Relaxed surfaces of Pt3Te5Se (P31m)

Miller indices refer to the conventional cell with roughly a = 6.9 Å, c = 5.2 Å. A slab's termination, or an adsorbate's site, needn't be the most stable one. Unless it was free, the lattice is the bulk crystal's, which may come from another functional.

A (0001) slab (9 Pt, 3 Se and 15 Te atoms), relaxed in r2SCAN+rVV10 with the first 9 atoms held:
27
Lattice="6.9211 0 0 -3.4605 5.9938 0 0 0 27.5299" pbc="T T F"
Te 4.594 0 12.393
Te 1.163 2.015 12.393
Te -2.297 3.979 12.393
Pt 2.283 0 13.762
Pt -1.142 1.978 13.762
Pt 2.319 4.016 13.762
Se 0 0 15
Te 3.461 1.998 15.137
Te 0 3.996 15.137
Te 4.574 0 7.101
Te 1.174 2.033 7.101
Te -2.287 3.961 7.101
Pt 2.273 0 8.493
Pt -1.136 1.968 8.493
Pt 2.324 4.026 8.493
Se 0 0 9.724
Te 3.461 1.998 9.847
Te 0 3.996 9.847
Te 4.598 0 17.687
Te 1.162 2.012 17.687
Te -2.299 3.982 17.687
Pt 2.285 0 19.031
Pt -1.143 1.979 19.031
Pt 2.318 4.015 19.031
Se 0 0 20.268
Te 3.461 1.998 20.438
Te 0 3.996 20.438
